Relaxed point defects in C2H4O2N (C2/m)

Each is one defect in a periodic cell, named by the atoms that it adds and removes. Nearby atoms may have rearranged, and its site needn't be the most stable one. Unless it was free, the lattice is the bulk crystal's, which may come from another functional.

B in place of one C atom (BC27H56N14O28, atomic moments summing to 0.8 μB), loosely relaxed in r2SCAN+rVV10:
126
Lattice="0 10.4273 0 6.8531 5.2136 -7.6136 -4.0205 0 -11.425" pbc="T T T"
C 2.616 5.213 -17.19
C 1.429 5.214 -16.931
O 3.682 9.298 -16.491
O 3.683 11.558 -16.493
H 0.864 7.581 -15.854
H 0.865 13.274 -15.853
H 2.099 8.749 -15.778
H 2.1 12.106 -15.778
N 1.443 8.163 -15.227
N 1.444 12.691 -15.227
H 0.791 8.752 -14.674
H 0.792 12.103 -14.673
H 2.017 7.566 -14.604
H 2.017 13.29 -14.604
O 3.302 6.347 -13.981
O -0.78 9.295 -13.983
O -0.781 11.558 -13.984
O 3.303 14.509 -13.983
C 2.765 5.214 -13.835
C -1.318 10.427 -13.832
C 1.348 5.214 -13.474
C 0.166 5.211 -13.202
C 4.271 10.427 -13.186
C -1.25 5.212 -12.838
C 2.858 10.426 -12.823
O -1.786 4.08 -12.695
O -1.786 6.345 -12.696
O 2.32 9.294 -12.677
O 2.32 11.558 -12.678
H -0.458 2.876 -12.092
H -0.457 7.547 -12.093
H 3.583 8.068 -12.051
H 3.583 12.785 -12.053
H -3.36 3.537 -12.016
H -3.36 6.889 -12.017
H 4.81 6.889 -11.973
H 0.749 8.743 -11.977
H 0.749 12.109 -11.976
H 4.809 13.965 -11.976
N 0.101 2.293 -11.446
N 4.155 7.474 -11.423
N 0.101 8.132 -11.448
N 4.154 13.38 -11.425
H -3.398 2.33 -10.872
H 3.499 6.885 -10.876
H -3.396 8.099 -10.877
H -0.577 8.691 -10.893
H -0.575 12.162 -10.89
H 3.497 13.969 -10.879
H 0.677 2.887 -10.823
H 0.676 7.539 -10.822
H 4.724 8.064 -10.789
H 4.724 12.79 -10.792
O -2.066 1.128 -10.195
O 1.928 4.083 -10.168
O 1.929 6.343 -10.167
O -2.066 9.296 -10.2
C 1.386 5.214 -10.026
B -2.75 10.425 -9.984
C 5.442 10.427 -10.013
C -0.031 5.214 -9.665
C 4.028 10.429 -9.657
C -1.215 5.214 -9.392
C 2.847 10.427 -9.381
C -2.627 5.214 -9.027
C 5.549 5.215 -8.999
C 1.437 10.428 -8.998
O 5.01 6.346 -8.854
O 0.903 9.295 -8.85
O 5.01 14.51 -8.858
O 0.902 11.561 -8.845
H 6.278 7.569 -8.262
H 6.278 13.284 -8.266
H -0.665 1.682 -8.159
H -1.883 2.866 -8.235
H 3.428 3.53 -8.163
H 3.428 6.9 -8.161
H -1.882 7.563 -8.237
H 2.198 8.076 -8.241
H -0.663 8.747 -8.162
H 2.198 12.779 -8.24
N -1.315 2.273 -7.606
N 2.774 7.488 -7.612
N -1.314 8.157 -7.609
N 2.775 13.368 -7.613
H -1.973 1.687 -7.058
H 2.121 3.528 -7.061
H 2.12 6.902 -7.06
H -1.972 8.742 -7.061
H 6.247 8.724 -7.056
H 6.249 12.133 -7.056
H -0.737 2.86 -6.978
H -0.737 7.569 -6.981
H 3.348 8.083 -6.987
H 3.35 12.775 -6.988
O 0.547 4.083 -6.383
O 0.547 6.344 -6.383
O 4.637 9.296 -6.372
O 4.637 11.56 -6.372
C 0.008 5.214 -6.234
C 4.096 10.428 -6.23
C -1.402 5.214 -5.854
C 2.681 10.429 -5.855
C 1.5 10.426 -5.578
C 0.082 10.428 -5.218
O -0.462 1.13 -5.069
C 4.048 5.215 -5.147
O -0.461 9.298 -5.07
O 3.511 4.08 -5.004
O 3.513 6.35 -5.005
H 0.766 2.325 -4.41
H 0.767 8.102 -4.41
H 1.978 3.521 -4.336
H 1.981 6.908 -4.337
N 1.332 2.926 -3.783
N 1.334 7.503 -3.784
H 1.92 2.347 -3.158
H 0.676 3.51 -3.234
H 0.678 6.917 -3.234
H 1.921 8.082 -3.158
O -0.873 4.082 -2.54
O -0.873 6.345 -2.542
C 1.286 10.428 -2.04
C 0.106 10.426 -1.761
N 0.024 2.936 -0.032
N 0.025 7.492 -0.034
